Relaxed structures from a DFT study of Re on In's site in In2O3 (Ia-3)

They can include metastable forms and reference structures, such as a clean host or a free molecule. Learned potentials proposed many of the starting structures, and made any amorphous part.

A periodic cell (In63O96Re, charge +3, net moment 1 μB), relaxed in HSE06:
160
Lattice="-10.1395 0 10.1395 -10.1395 0 -10.1395 0 -10.1395 -10.1395" pbc="T T T"
In -10.461 -10.118 -17.767
O -8.944 -9.025 -16.767
O -11.704 -8.946 -16.339
In -10.141 -7.605 -15.547
In -7.602 -9.797 -15.204
O -13.667 -9.018 -14.077
O -9.025 -8.571 -14.015
O -11.257 -6.639 -14.015
O -6.269 -9.003 -13.64
In -12.665 -7.605 -12.673
In -7.617 -7.605 -12.673
In -10.473 -5.069 -12.679
In -14.899 -10.075 -12.62
O -11.341 -9.035 -11.715
O -8.94 -6.175 -11.715
O -8.584 -8.94 -11.252
O -14.087 -8.56 -11.318
O -3.962 -8.581 -11.331
O -6.194 -6.65 -11.319
O -11.697 -6.271 -11.252
O -11.241 -3.51 -11.329
In -10.141 -7.605 -10.484
In -2.525 -9.786 -10.161
In -12.67 -9.792 -10.142
In -7.612 -5.418 -10.142
In -12.657 -4.74 -10.14
In -15.218 -7.607 -9.793
In -5.064 -7.603 -9.793
In -10.122 -2.54 -9.803
O -11.685 -1.173 -9.053
O -6.623 -8.954 -9.024
O -16.768 -8.943 -9.021
O -13.659 -6.256 -9.024
O -3.514 -6.267 -9.021
O -8.567 -3.875 -9.041
O -11.251 -8.573 -8.942
O -1.113 -8.567 -8.947
O -9.031 -6.637 -8.941
O -14.1 -3.503 -8.854
O -14.01 -9.009 -8.564
O -3.84 -9.038 -8.569
O -16.442 -6.172 -8.57
O -6.272 -6.201 -8.565
O -11.355 -3.943 -8.55
O -8.943 -1.12 -8.576
In -5.361 -10.116 -7.658
In -14.92 -5.094 -7.658
In -12.653 -2.463 -7.687
In -17.758 -7.623 -7.613
In -12.667 -7.588 -7.611
In -7.614 -7.622 -7.611
In -2.523 -7.587 -7.613
In -9.789 -5.069 -7.604
In -4.737 -5.07 -7.6
In -7.594 -2.532 -7.606
O -8.925 -9.061 -6.619
O -1.198 -6.185 -6.627
O -11.356 -6.149 -6.619
O -16.328 -3.853 -6.605
O -6.268 -3.95 -6.631
O -14.092 -1.217 -6.605
O -6.186 -8.715 -6.255
O -16.309 -8.547 -6.266
O -3.972 -6.663 -6.265
O -14.096 -6.495 -6.255
O -9.027 -3.507 -6.274
O -11.302 -1.578 -6.285
O -11.708 -8.924 -6.187
O -18.717 -6.264 -6.199
O -8.573 -6.286 -6.187
O -3.508 -3.887 -6.186
O -6.633 -1.184 -6.186
O -13.904 -3.676 -5.87
In -10.141 -7.605 -5.415
Re -15.21 -2.535 -5.354
In -5.071 -2.535 -5.402
In -2.54 -5.413 -5.065
In -17.78 -4.753 -5.092
In -7.604 -4.729 -5.07
In -12.641 -0.317 -5.092
In -7.629 -9.741 -5.006
In -12.652 -5.469 -5.006
In -15.211 -7.598 -4.729
In -5.071 -7.611 -4.729
In -10.14 -2.545 -4.745
O -13.651 -8.94 -3.966
O -6.631 -6.27 -3.966
O -11.741 -3.877 -3.991
O -1.538 -3.878 -3.951
O -16.199 -3.418 -4.035
O -14.222 -1.653 -4.035
O -8.604 -1.193 -3.951
O -9.039 -8.559 -3.857
O -11.243 -6.651 -3.857
O -16.754 -6.192 -3.938
O -6.192 -3.503 -3.86
O -3.95 -1.567 -3.859
O -6.27 -8.997 -3.487
O -14.011 -6.212 -3.487
O -3.873 -6.206 -3.5
O -8.964 -3.953 -3.51
O -19.03 -3.935 -3.525
O -11.391 -1.135 -3.525
In -9.805 -10.129 -2.531
In -12.67 -7.63 -2.523
In -7.611 -7.58 -2.523
In -15.522 -5.135 -2.481
In -10.476 -5.081 -2.531
In -5.404 -5.066 -2.531
In -12.639 -2.558 -2.512
In -17.782 -2.512 -2.512
In -7.615 -2.537 -2.526
In -2.527 -2.534 -2.526
In -9.809 -0.001 -2.54
In -4.738 -0.004 -2.531
O -11.334 -9.027 -1.565
O -8.947 -6.183 -1.565
O -14.014 -3.945 -1.593
O -16.406 -1.126 -1.594
O -3.87 -3.958 -1.523
O -6.272 -1.112 -1.523
O -6.18 -6.629 -1.191
O -16.771 -3.887 -1.204
O -11.251 -3.52 -1.202
O -19.17 -1.55 -1.202
O -9.04 -1.56 -1.189
O -13.65 -1.184 -1.204
O -8.57 -8.943 -1.116
O -11.711 -6.267 -1.116
O -6.629 -3.864 -1.094
O -3.512 -1.207 -1.093
In -15.21 -2.535 -0.359
In -10.141 -7.605 -0.344
In -5.071 -2.535 -0.328
In -7.616 -5.423 -0.022
In -12.674 -4.738 0.007
In -17.747 -0.332 0.007
In -7.624 -0.33 -0.001
In -10.159 -2.53 0.336
O -8.597 -3.897 1.087
O -11.715 -1.195 1.099
O -9.029 -6.643 1.192
O -14.099 -3.508 1.172
O -16.322 -1.562 1.172
O -6.182 -1.567 1.285
O -11.339 -3.95 1.563
O -8.927 -1.127 1.589
In -9.82 -5.092 2.512
In -7.628 -2.607 2.453
In -12.687 -2.538 2.534
In -15.544 0 2.54
In -10.492 -0.001 2.536
O -14.013 -1.121 3.509
O -8.979 -3.493 3.855
O -11.254 -1.564 3.865
O -6.376 -1.394 4.27
In -12.677 -0.341 5.07
In -10.141 -2.526 5.394
O -8.541 -1.193 6.149
O -11.318 -1.118 6.63

A periodic cell (In63O96Re, charge +2, net moment 2 μB), relaxed in HSE06:
160
Lattice="-10.1395 0 10.1395 -10.1395 0 -10.1395 0 -10.1395 -10.1395" pbc="T T T"
In -10.476 -10.127 -17.725
O -8.951 -9.018 -16.779
O -11.711 -8.936 -16.354
In -10.128 -7.592 -15.542
In -7.605 -9.799 -15.209
O -13.646 -8.937 -14.095
O -9.022 -8.578 -14.015
O -11.258 -6.633 -14.015
O -6.259 -9.018 -13.639
In -14.868 -10.138 -12.673
In -4.734 -10.127 -12.693
In -12.673 -7.602 -12.667
In -7.613 -7.601 -12.681
In -10.475 -5.075 -12.677
O -11.326 -9.023 -11.705
O -8.941 -6.188 -11.7
O -6.166 -6.648 -11.355
O -14.091 -8.575 -11.335
O -3.86 -8.617 -11.258
O -11.703 -6.248 -11.253
O -11.261 -3.487 -11.334
O -8.555 -8.946 -11.244
In -10.138 -7.608 -10.477
In -12.675 -9.801 -10.139
Re -2.535 -9.814 -10.139
In -7.603 -5.417 -10.143
In -12.675 -4.714 -10.139
In -15.211 -7.608 -9.801
In -5.078 -7.577 -9.823
In -10.105 -2.562 -9.816
O -11.793 -1.067 -9.133
O -6.545 -8.952 -9.022
O -16.795 -8.946 -9.035
O -1.21 -8.617 -9.021
O -3.507 -6.312 -9.025
O -13.647 -6.248 -9.026
O -8.568 -3.885 -9.021
O -11.259 -8.575 -8.944
O -9.014 -6.642 -8.94
O -14.089 -3.487 -8.944
O -3.708 -9.186 -8.756
O -14.024 -9.023 -8.574
O -16.409 -6.188 -8.579
O -6.258 -6.189 -8.581
O -11.329 -3.882 -8.577
O -9.004 -1.128 -8.589
In -10.481 -10.138 -7.605
In -17.736 -7.601 -7.597
In -12.677 -7.602 -7.611
In -7.592 -7.602 -7.598
In -2.508 -7.57 -7.593
In -14.875 -5.075 -7.602
In -9.795 -5.066 -7.602
In -4.735 -5.067 -7.595
In -12.697 -2.541 -7.588
In -7.607 -2.537 -7.599
O -14.017 -1.087 -6.659
O -8.929 -9.024 -6.633
O -11.335 -6.17 -6.641
O -1.188 -6.18 -6.632
O -16.407 -3.955 -6.639
O -6.268 -3.956 -6.629
O -16.327 -8.578 -6.263
O -6.151 -8.589 -6.285
O -3.951 -6.654 -6.278
O -14.092 -6.633 -6.263
O -9.032 -3.498 -6.268
O -11.271 -1.556 -6.309
O -11.704 -8.937 -6.184
O -18.711 -6.264 -6.184
O -8.573 -6.267 -6.182
O -13.654 -3.868 -6.183
O -3.508 -3.879 -6.175
O -6.639 -1.195 -6.186
In -10.139 -7.604 -5.418
In -15.219 -2.536 -5.409
In -5.069 -2.532 -5.403
In -7.605 -9.801 -5.07
In -12.674 -5.41 -5.078
In -2.536 -5.41 -5.061
In -17.745 -4.728 -5.069
In -7.605 -4.725 -5.07
In -12.681 -0.33 -5.069
In -15.221 -7.593 -4.736
In -5.071 -7.604 -4.721
In -10.142 -2.532 -4.736
O -16.778 -6.264 -3.955
O -6.638 -6.267 -3.957
O -11.703 -3.879 -3.964
O -1.556 -3.868 -3.956
O -8.571 -1.195 -3.953
O -13.638 -8.936 -3.925
O -9.059 -8.589 -3.854
O -11.259 -6.654 -3.861
O -16.322 -3.506 -3.876
O -6.178 -3.498 -3.871
O -14.093 -1.56 -3.888
O -3.939 -1.556 -3.83
O -6.281 -9.024 -3.506
O -14.022 -6.18 -3.507
O -3.875 -6.17 -3.498
O -19.082 -3.955 -3.501
O -8.942 -3.956 -3.51
O -11.331 -1.117 -3.527
In -2.513 -2.541 -2.551
In -12.702 -7.57 -2.546
In -7.618 -7.602 -2.541
In -15.555 -5.059 -2.54
In -10.476 -5.067 -2.544
In -5.415 -5.066 -2.536
In -17.729 -2.543 -2.539
In -12.676 -2.539 -2.541
In -7.603 -2.537 -2.54
In -9.795 -0.003 -2.533
O -8.952 -6.189 -1.558
O -14.007 -3.965 -1.562
O -3.882 -3.882 -1.562
O -16.408 -1.108 -1.562
O -6.206 -1.128 -1.55
O -11.503 -9.186 -1.383
O -6.196 -6.642 -1.199
O -11.252 -3.525 -1.199
O -19.15 -1.576 -1.196
O -9.006 -1.568 -1.196
O -8.666 -8.952 -1.117
O -11.703 -6.312 -1.114
O -16.77 -3.881 -1.112
O -6.642 -3.885 -1.118
O -13.643 -1.202 -1.12
O -3.417 -1.067 -1.006
In -10.133 -7.577 -0.316
In -5.104 -2.562 -0.323
In -15.208 -2.537 -0.338
In -7.607 -5.417 0.004
In -12.675 -4.734 0
In -17.751 -0.342 0
In -7.599 -0.342 0.001
In -10.141 -2.537 0.338
O -8.58 -3.881 1.112
O -11.706 -1.202 1.12
O -9.044 -6.648 1.216
O -14.097 -3.525 1.199
O -16.344 -1.568 1.196
O -6.2 -1.576 1.197
O -11.342 -3.965 1.562
O -8.941 -1.108 1.562
In -9.795 -5.059 2.541
In -12.674 -2.539 2.541
In -7.621 -2.543 2.539
In -15.555 -0.003 2.534
In -5.435 -0.038 2.535
O -14.018 -1.117 3.527
O -9.028 -3.506 3.876
O -11.257 -1.56 3.889
O -6.642 -1.205 3.957
In -12.668 -0.33 5.069
In -10.131 -2.536 5.409
O -8.568 -1.204 6.183
O -11.332 -1.087 6.66
In -9.775 -0.038 7.604

A periodic cell (In63O96Re, charge +1, net moment 3 μB), relaxed in HSE06:
160
Lattice="-10.1395 0 10.1395 -10.1395 0 -10.1395 0 -10.1395 -10.1395" pbc="T T T"
O -8.979 -9.026 -16.771
O -11.794 -8.882 -16.415
In -10.134 -7.615 -15.554
In -7.606 -9.801 -15.203
O -13.631 -8.947 -14.099
O -9.03 -8.579 -14.015
O -11.254 -6.632 -14.047
O -6.264 -9.023 -13.64
In -12.671 -7.607 -12.676
In -7.605 -7.604 -12.674
In -10.478 -5.063 -12.674
O -11.33 -9.021 -11.706
O -8.946 -6.186 -11.708
O -14.091 -8.573 -11.339
O -3.957 -8.577 -11.301
O -6.181 -6.63 -11.333
O -11.705 -6.261 -11.272
O -11.257 -3.501 -11.333
O -8.565 -8.944 -11.248
In -10.136 -7.605 -10.482
In -12.673 -9.797 -10.138
In -2.546 -9.794 -10.146
In -7.605 -5.407 -10.145
In -12.676 -4.727 -10.143
In -15.209 -7.607 -9.797
In -5.077 -7.594 -9.794
In -10.134 -2.535 -9.801
O -16.777 -8.949 -9.021
O -6.598 -8.947 -9.017
O -13.643 -6.263 -9.026
O -8.572 -3.876 -9.023
O -11.703 -1.161 -9.026
O -11.253 -8.572 -8.945
O -1.207 -8.485 -8.882
O -9.008 -6.635 -8.947
O -3.417 -6.327 -8.933
O -14.092 -3.503 -8.949
O -14.016 -9.027 -8.572
O -16.41 -6.189 -8.573
O -6.232 -6.183 -8.577
O -11.332 -3.937 -8.574
O -8.947 -1.11 -8.578
O -3.814 -8.933 -8.486
In -10.483 -10.138 -7.602
In -5.413 -10.131 -7.587
In -17.747 -7.609 -7.607
In -12.675 -7.604 -7.604
In -7.603 -7.6 -7.602
Re -2.536 -7.605 -7.604
In -14.868 -5.071 -7.607
In -9.797 -5.066 -7.604
In -4.725 -5.063 -7.594
In -12.678 -2.532 -7.609
In -7.605 -2.535 -7.604
In -10.486 -0.007 -7.614
O -1.258 -6.276 -6.723
O -8.941 -9.02 -6.636
O -11.334 -6.182 -6.636
O -16.41 -3.957 -6.637
O -6.264 -3.959 -6.63
O -14.018 -1.11 -6.649
O -16.342 -8.574 -6.261
O -6.18 -8.56 -6.262
O -3.864 -6.723 -6.327
O -14.097 -6.636 -6.263
O -9.032 -3.494 -6.265
O -11.263 -1.527 -6.261
O -11.707 -8.945 -6.182
O -18.753 -6.261 -6.192
O -8.573 -6.26 -6.188
O -13.643 -3.87 -6.188
O -3.508 -3.908 -6.183
O -6.639 -1.194 -6.186
In -10.141 -7.602 -5.412
In -15.215 -2.539 -5.414
In -5.077 -2.535 -5.407
In -7.61 -9.795 -5.064
In -12.678 -5.412 -5.071
In -2.526 -5.415 -5.063
In -17.753 -4.726 -5.072
In -7.612 -4.725 -5.065
In -12.693 -0.342 -5.078
In -15.214 -7.604 -4.726
In -5.062 -7.622 -4.727
In -10.143 -2.527 -4.726
O -16.786 -6.265 -3.961
O -6.628 -6.27 -3.965
O -11.708 -3.87 -3.957
O -1.562 -3.876 -3.959
O -8.576 -1.195 -3.951
O -13.645 -8.948 -3.937
O -9.028 -8.571 -3.87
O -11.259 -6.636 -3.87
O -16.327 -3.506 -3.878
O -6.189 -3.505 -3.875
O -14.098 -1.566 -3.879
O -3.954 -1.569 -3.875
O -6.26 -9.027 -3.504
O -14.02 -6.188 -3.502
O -3.879 -6.192 -3.542
O -19.085 -3.951 -3.505
O -8.948 -3.952 -3.505
O -11.341 -1.104 -3.513
In -9.797 -10.136 -2.527
In -12.68 -7.602 -2.532
In -7.605 -7.604 -2.534
In -15.554 -5.066 -2.541
In -10.485 -5.065 -2.539
In -5.414 -5.072 -2.542
In -17.742 -2.532 -2.537
In -12.675 -2.535 -2.535
In -7.608 -2.537 -2.532
In -2.536 -2.535 -2.535
In -14.865 -0.005 -2.53
In -9.796 -0.004 -2.528
In -4.733 -0.006 -2.535
O -8.95 -6.181 -1.565
O -14.009 -3.966 -1.556
O -3.875 -3.961 -1.575
O -16.402 -1.117 -1.564
O -6.265 -1.118 -1.564
O -11.332 -9.017 -1.526
O -6.183 -6.637 -1.199
O -11.252 -3.504 -1.19
O -19.162 -1.564 -1.194
O -9.023 -1.564 -1.192
O -8.583 -8.939 -1.104
O -11.719 -6.262 -1.11
O -16.774 -3.875 -1.118
O -6.634 -3.877 -1.117
O -13.642 -1.199 -1.112
O -3.51 -1.194 -1.11
In -10.149 -7.587 -0.342
In -15.207 -2.543 -0.343
In -5.075 -2.541 -0.344
In -7.601 -5.414 -0.005
In -12.658 -4.727 0.009
In -17.738 -0.344 -0.004
In -7.598 -0.344 0.003
In -10.135 -2.531 0.345
O -8.575 -3.88 1.112
O -11.707 -1.199 1.119
O -9.031 -6.649 1.193
O -14.088 -3.543 1.192
O -16.318 -1.575 1.196
O -6.175 -1.557 1.201
O -11.333 -3.959 1.579
O -8.941 -1.112 1.568
In -9.798 -5.078 2.518
In -12.673 -2.537 2.54
In -7.605 -2.535 2.535
In -15.553 -0.004 2.535
O -14.018 -1.132 3.505
O -9.036 -3.513 3.87
O -11.259 -1.567 3.88
O -6.636 -1.19 3.958
In -12.675 -0.343 5.074
In -10.136 -2.528 5.414
O -8.576 -1.192 6.187
O -11.336 -1.108 6.646

A periodic cell (In63O96Re, charge +3, net moment 1 μB), relaxed in DD-r2SCAN (23.2% exact exchange):
160
Lattice="-10.079 0 10.079 -10.079 0 -10.079 0 -10.079 -10.079" pbc="T T T"
In -10.398 -10.058 -17.662
O -8.888 -8.975 -16.668
O -11.634 -8.889 -16.241
In -10.08 -7.559 -15.455
In -7.555 -9.739 -15.115
O -13.586 -8.96 -13.997
O -8.973 -8.519 -13.93
O -11.187 -6.6 -13.93
O -6.232 -8.953 -13.56
In -12.59 -7.559 -12.599
In -7.569 -7.559 -12.599
In -10.41 -5.039 -12.604
In -14.81 -10.017 -12.548
O -11.275 -8.983 -11.646
O -8.884 -6.136 -11.646
O -14.006 -8.507 -11.255
O -3.939 -8.53 -11.267
O -6.153 -6.612 -11.255
O -11.172 -3.489 -11.264
O -8.531 -8.884 -11.183
O -11.628 -6.235 -11.184
In -10.08 -7.559 -10.422
In -12.595 -9.733 -10.082
In -2.509 -9.729 -10.102
In -7.564 -5.385 -10.082
In -12.582 -4.712 -10.08
In -15.127 -7.56 -9.737
In -5.032 -7.558 -9.737
In -10.062 -2.524 -9.746
O -16.668 -8.887 -8.973
O -6.582 -8.899 -8.974
O -13.577 -6.22 -8.973
O -3.491 -6.231 -8.973
O -8.515 -3.85 -8.991
O -11.617 -1.17 -8.999
O -11.182 -8.52 -8.887
O -1.102 -8.515 -8.895
O -8.978 -6.599 -8.887
O -14.019 -3.48 -8.799
O -13.925 -8.957 -8.514
O -3.813 -8.988 -8.518
O -6.235 -6.162 -8.515
O -16.347 -6.13 -8.518
O -11.288 -3.923 -8.499
O -8.887 -1.111 -8.526
In -5.33 -10.055 -7.612
In -17.653 -7.579 -7.571
In -7.566 -7.576 -7.566
In -12.593 -7.542 -7.566
In -2.506 -7.54 -7.571
In -14.83 -5.064 -7.612
In -9.73 -5.039 -7.561
In -4.708 -5.04 -7.556
In -12.577 -2.453 -7.636
In -7.548 -2.517 -7.562
O -8.869 -9.01 -6.582
O -11.29 -6.109 -6.582
O -1.192 -6.144 -6.589
O -6.232 -3.929 -6.593
O -16.232 -3.834 -6.561
O -14.006 -1.205 -6.561
O -6.145 -8.659 -6.22
O -16.209 -8.495 -6.233
O -3.95 -6.623 -6.233
O -14.014 -6.459 -6.22
O -18.604 -6.229 -6.162
O -8.976 -3.485 -6.241
O -11.232 -1.567 -6.248
O -11.638 -8.869 -6.148
O -8.521 -6.25 -6.148
O -3.486 -3.861 -6.148
O -6.594 -1.179 -6.148
O -13.814 -3.656 -5.839
In -10.08 -7.559 -5.383
In -5.04 -2.52 -5.371
Re -15.119 -2.52 -5.322
In -17.674 -4.728 -5.061
In -12.564 -0.311 -5.061
In -7.583 -9.687 -4.981
In -12.576 -5.431 -4.981
In -2.525 -5.38 -5.036
In -7.558 -4.701 -5.041
In -15.118 -7.553 -4.703
In -5.041 -7.565 -4.703
In -10.077 -2.527 -4.718
O -11.67 -3.848 -3.971
O -16.103 -3.398 -4.003
O -14.135 -1.641 -4.002
O -13.568 -8.884 -3.946
O -16.652 -6.158 -3.918
O -6.592 -6.235 -3.946
O -1.531 -3.853 -3.932
O -8.55 -1.187 -3.931
O -8.987 -8.51 -3.835
O -11.173 -6.609 -3.835
O -6.151 -3.482 -3.836
O -3.929 -1.558 -3.836
O -6.235 -8.95 -3.469
O -13.924 -6.169 -3.469
O -3.848 -6.166 -3.481
O -18.916 -3.918 -3.503
O -8.907 -3.931 -3.49
O -11.322 -1.122 -3.503
In -9.746 -10.07 -2.518
In -12.594 -7.583 -2.511
In -7.565 -7.536 -2.511
In -15.428 -5.102 -2.469
In -10.413 -5.049 -2.518
In -5.371 -5.036 -2.517
In -17.676 -2.5 -2.499
In -12.562 -2.539 -2.498
In -7.568 -2.52 -2.512
In -2.513 -2.519 -2.512
In -9.749 0 -2.525
In -4.709 -0.004 -2.517
O -11.267 -8.975 -1.559
O -8.892 -6.143 -1.559
O -13.928 -3.921 -1.587
O -16.311 -1.119 -1.587
O -3.845 -3.937 -1.515
O -6.235 -1.102 -1.515
O -6.141 -6.589 -1.188
O -16.671 -3.863 -1.194
O -11.18 -3.497 -1.198
O -8.987 -1.551 -1.185
O -19.058 -1.542 -1.198
O -13.568 -1.176 -1.193
O -8.518 -8.888 -1.109
O -11.641 -6.231 -1.11
O -6.59 -3.838 -1.085
O -3.49 -1.201 -1.084
In -15.119 -2.52 -0.357
In -10.08 -7.559 -0.345
In -5.04 -2.52 -0.325
In -7.572 -5.39 -0.023
In -12.598 -4.709 0.004
In -17.641 -0.33 0.004
In -7.577 -0.328 -0.001
In -10.097 -2.515 0.333
O -8.543 -3.87 1.08
O -11.645 -1.19 1.088
O -8.978 -6.603 1.185
O -14.017 -3.487 1.166
O -16.221 -1.553 1.166
O -6.141 -1.559 1.28
O -11.273 -3.929 1.553
O -8.871 -1.116 1.58
In -7.583 -2.586 2.443
In -9.761 -5.06 2.496
In -12.611 -2.522 2.517
In -15.451 0 2.523
In -10.429 0 2.518
O -13.927 -1.11 3.486
O -8.927 -3.472 3.831
O -11.182 -1.555 3.838
O -6.345 -1.383 4.24
In -12.601 -0.339 5.038
In -10.082 -2.513 5.361
O -8.489 -1.192 6.108
O -11.253 -1.109 6.589

A periodic cell (In63O96Re, charge +2, net moment 2 μB), relaxed in DD-r2SCAN (23.2% exact exchange):
160
Lattice="-10.079 0 10.079 -10.079 0 -10.079 0 -10.079 -10.079" pbc="T T T"
In -10.41 -10.067 -17.617
O -8.894 -8.965 -16.679
O -11.641 -8.881 -16.254
In -10.069 -7.546 -15.448
In -7.56 -9.74 -15.118
O -13.564 -8.88 -14.014
O -8.972 -8.526 -13.93
O -11.188 -6.593 -13.929
O -6.226 -8.965 -13.557
In -14.78 -10.077 -12.598
In -4.71 -10.067 -12.618
In -12.598 -7.556 -12.591
In -7.569 -7.553 -12.606
In -10.412 -5.042 -12.601
O -11.261 -8.971 -11.635
O -8.886 -6.146 -11.63
O -14.01 -8.522 -11.269
O -6.125 -6.609 -11.29
O -11.193 -3.464 -11.269
O -8.504 -8.888 -11.174
O -3.843 -8.569 -11.194
O -11.633 -6.212 -11.182
In -10.078 -7.561 -10.414
Re -2.52 -9.76 -10.078
In -12.599 -9.742 -10.078
In -7.557 -5.383 -10.083
In -12.599 -4.687 -10.078
In -5.048 -7.531 -9.764
In -10.046 -2.546 -9.758
In -15.12 -7.561 -9.743
O -11.72 -1.071 -9.076
O -16.695 -8.888 -8.983
O -6.509 -8.896 -8.971
O -1.198 -8.569 -8.962
O -3.484 -6.277 -8.975
O -13.565 -6.212 -8.974
O -8.516 -3.858 -8.97
O -11.188 -8.522 -8.887
O -8.963 -6.602 -8.885
O -14.006 -3.464 -8.888
O -3.69 -9.13 -8.698
O -13.938 -8.971 -8.522
O -16.313 -6.146 -8.526
O -6.222 -6.148 -8.53
O -11.262 -3.864 -8.525
O -8.946 -1.117 -8.538
In -10.419 -10.077 -7.559
In -17.63 -7.553 -7.55
In -12.601 -7.556 -7.565
In -7.547 -7.556 -7.553
In -14.787 -5.042 -7.556
In -9.737 -5.035 -7.558
In -7.562 -2.521 -7.554
In -2.495 -7.526 -7.547
In -4.707 -5.036 -7.55
In -12.619 -2.526 -7.541
O -8.874 -8.972 -6.593
O -11.27 -6.13 -6.601
O -1.184 -6.14 -6.593
O -16.311 -3.932 -6.599
O -6.233 -3.934 -6.591
O -13.929 -1.077 -6.619
O -11.198 -1.547 -6.271
O -16.226 -8.526 -6.227
O -6.112 -8.535 -6.249
O -14.011 -6.593 -6.228
O -3.931 -6.614 -6.242
O -8.98 -3.476 -6.232
O -11.635 -8.88 -6.143
O -18.6 -6.226 -6.143
O -8.521 -6.231 -6.142
O -3.486 -3.853 -6.136
O -13.572 -3.842 -6.142
O -6.6 -1.189 -6.146
In -10.078 -7.557 -5.386
In -15.127 -2.519 -5.376
In -5.039 -2.516 -5.371
In -7.56 -9.741 -5.039
In -12.599 -5.376 -5.046
In -2.521 -5.376 -5.031
In -17.639 -4.697 -5.039
In -7.56 -4.697 -5.039
In -12.604 -0.328 -5.037
In -5.041 -7.557 -4.692
In -15.13 -7.546 -4.709
In -10.081 -2.517 -4.707
O -13.557 -8.881 -3.903
O -16.678 -6.226 -3.935
O -6.599 -6.231 -3.935
O -11.633 -3.853 -3.942
O -1.548 -3.842 -3.936
O -16.222 -3.482 -3.851
O -14.011 -1.55 -3.862
O -8.519 -1.189 -3.932
O -9.008 -8.535 -3.829
O -11.189 -6.614 -3.836
O -6.139 -3.476 -3.845
O -3.922 -1.547 -3.807
O -6.245 -8.972 -3.484
O -13.936 -6.14 -3.484
O -3.85 -6.13 -3.476
O -18.967 -3.932 -3.478
O -8.887 -3.934 -3.487
O -11.266 -1.107 -3.503
In -7.573 -7.556 -2.524
In -12.624 -7.526 -2.531
In -15.462 -5.028 -2.526
In -10.413 -5.036 -2.528
In -5.383 -5.035 -2.52
In -17.624 -2.525 -2.523
In -12.6 -2.523 -2.525
In -7.558 -2.521 -2.524
In -2.501 -2.526 -2.537
In -9.737 -0.002 -2.517
O -13.922 -3.944 -1.553
O -3.858 -3.864 -1.553
O -16.313 -1.097 -1.553
O -8.898 -6.148 -1.547
O -6.174 -1.118 -1.54
O -11.43 -9.13 -1.38
O -6.157 -6.602 -1.193
O -11.183 -3.503 -1.193
O -19.041 -1.564 -1.191
O -8.956 -1.557 -1.19
O -8.611 -8.896 -1.106
O -11.635 -6.277 -1.103
O -16.67 -3.854 -1.103
O -6.604 -3.858 -1.107
O -13.562 -1.196 -1.11
O -3.4 -1.071 -1.002
In -10.072 -7.531 -0.314
In -15.118 -2.52 -0.335
In -5.073 -2.546 -0.32
In -7.562 -5.383 0.005
In -12.599 -4.706 0.001
In -17.645 -0.338 0
In -7.554 -0.338 0.002
In -10.081 -2.52 0.336
O -8.528 -3.854 1.104
O -11.637 -1.195 1.111
O -8.995 -6.609 1.213
O -14.016 -3.503 1.194
O -16.243 -1.557 1.191
O -6.157 -1.564 1.192
O -11.277 -3.944 1.554
O -8.885 -1.097 1.554
In -9.737 -5.028 2.527
In -12.599 -2.523 2.526
In -7.574 -2.525 2.524
In -15.462 -0.002 2.518
In -5.399 -0.034 2.521
O -13.933 -1.107 3.505
O -8.976 -3.482 3.852
O -11.188 -1.55 3.863
O -6.601 -1.196 3.936
In -12.594 -0.328 5.038
In -10.072 -2.519 5.377
O -8.518 -1.196 6.144
O -11.27 -1.077 6.62
In -9.721 -0.034 7.559
